Relaxed surfaces of CsDyBi2Se5 (Pnma)

Miller indices refer to the conventional cell with roughly a = 12.6 Å, b = 4.2 Å, c = 21.9 Å. A slab's termination, or an adsorbate's site, needn't be the most stable one. Unless it was free, the lattice is the bulk crystal's, which may come from another functional.

A (001) slab (8 Bi, 4 Cs, 4 Dy and 20 Se atoms), relaxed in r2SCAN+rVV10:
36
Lattice="4.1704 0 0 0 12.5666 0 0 0 39.1636" pbc="T T F"
Se 3.128 2.488 8.415
Bi 1.043 3.991 9.405
Se 3.128 6.177 10.62
Cs 3.128 0.193 11.252
Se 1.043 2.938 11.918
Bi 1.043 7.835 12.019
Se 3.128 9.587 12.848
Dy 3.128 4.616 12.921
Se 1.043 6.181 14.135
Se 1.043 12.455 14.31
Dy 3.128 10.832 15.389
Se 3.128 3.301 15.457
Bi 1.043 1.699 16.405
Se 1.043 9.185 16.524
Cs 3.128 6.354 17.294
Se 3.128 12.436 17.771
Se 1.043 3.623 19.038
Bi 1.043 10.475 18.95
Se 3.128 8.944 20.126
Bi 3.128 2.091 20.213
Se 1.043 0.131 21.393
Cs 1.043 6.213 21.87
Se 3.128 3.381 22.64
Bi 3.128 10.868 22.759
Se 1.043 9.265 23.706
Dy 1.043 1.735 23.775
Se 3.128 0.111 24.853
Se 3.128 6.386 25.029
Dy 1.043 7.951 26.242
Se 1.043 2.979 26.315
Bi 3.128 4.732 27.145
Se 3.128 9.629 27.246
Cs 1.043 12.374 27.912
Se 1.043 6.389 28.544
Bi 3.128 8.576 29.759
Se 1.043 10.078 30.748

A (101) slab (8 Bi, 4 Cs, 4 Dy and 20 Se atoms), relaxed in r2SCAN+rVV10 with the first 14 atoms held:
36
Lattice="4.1704 0 0 0 25.0031 0 0 0 26.169" pbc="T T F"
Bi 1.043 4.603 11.549
Se 1.043 1.858 11.66
Se 3.128 20.16 12.062
Se 1.043 7.803 12.31
Se 1.043 13.459 12.375
Dy 1.043 10.635 12.522
Bi 1.043 22.289 12.901
Bi 3.128 15.085 13.268
Dy 3.128 1.736 13.647
Se 3.128 23.916 13.794
Se 3.128 4.568 13.859
Se 1.043 17.214 14.107
Se 3.128 10.513 14.509
Bi 3.128 7.768 14.62
Se 1.043 8.318 8.048
Cs 1.043 11.883 8.228
Se 1.043 19.369 8.587
Cs 3.128 0.992 9.086
Dy 3.128 21.133 9.533
Se 3.128 4.873 9.636
Bi 3.128 7.974 9.846
Se 1.043 23.013 9.816
Se 3.128 16.198 10.549
Se 3.128 10.8 10.632
Bi 1.043 18.06 10.984
Bi 3.128 19.314 15.185
Se 1.043 1.571 15.537
Se 1.043 21.177 15.62
Bi 1.043 4.398 16.323
Se 3.128 14.362 16.353
Se 1.043 7.498 16.533
Dy 1.043 16.242 16.636
Cs 1.043 11.38 17.083
Se 3.128 18.006 17.582
Cs 3.128 0.488 17.941
Se 3.128 4.053 18.121
